Monoclinic KLaNb2O6 from first principles

KLaNb2O6 was modelled from KLaTi2O6 (C2/m; itself a constructed crystal) by replacing Ti by Nb.

r2SCAN: meta-GGA DFT (VASP), gave the structure
SevenNet-l3i5+D3(BJ): machine-learned potential, relaxed for itself

Computing times, on virtual CPUs of a shared AMD EPYC server
Method | k-points | One run
r2SCAN (VASP) | 5×5×5 | not given
r2SCAN (GPAW) | 5×5×5 | 43 min on 8 CPUs
TASK (VASP) | 5×5×5 | not given
HSE06 (VASP) | 3×3×3 | not given
SevenNet-l3i5+D3(BJ) | n/a | under 1 s on 1 CPU
One run is the wall time to compute the 10-atom cell from scratch, at fixed geometry with those k-points, plus any analysis of its bands, orbitals and charges, which differs between methods.

A machine-learned potential finds that this structure, once disturbed, distorts and gains at least 36 meV per atom.

Method | Formation energy (eV/atom) | Volume per atom (Å³)
r2SCAN | −2.842 | 18.04
SevenNet-l3i5+D3(BJ) | −2.565 | 18.00

It has no band gap in r2SCAN.

At 0 K, SevenNet-l3i5+D3(BJ) finds it unstable, with imaginary vibration at the zone centre (down to 94i cm⁻¹).

data_KLaNb2O6
_symmetry_space_group_name_H-M 'C2/m'
_symmetry_Int_Tables_number 12
_cell_length_a 11.941
_cell_length_b 5.528
_cell_length_c 5.925
_cell_angle_alpha 90
_cell_angle_beta 112.67
_cell_angle_gamma 90
loop_
_atom_site_label
_atom_site_fract_x
_atom_site_fract_y
_atom_site_fract_z
O1 0.6273 0 0.2596
O2 0.3572 0.2573 0.1965
K1 0 0 0
Nb1 0.7175 0 0.073
La1 0 0.5 0.5

K has 4 O at 2.76 Å; La has 6 O at 2.41 to 2.45 Å; Nb has 5 O at 1.82 to 2.07 Å.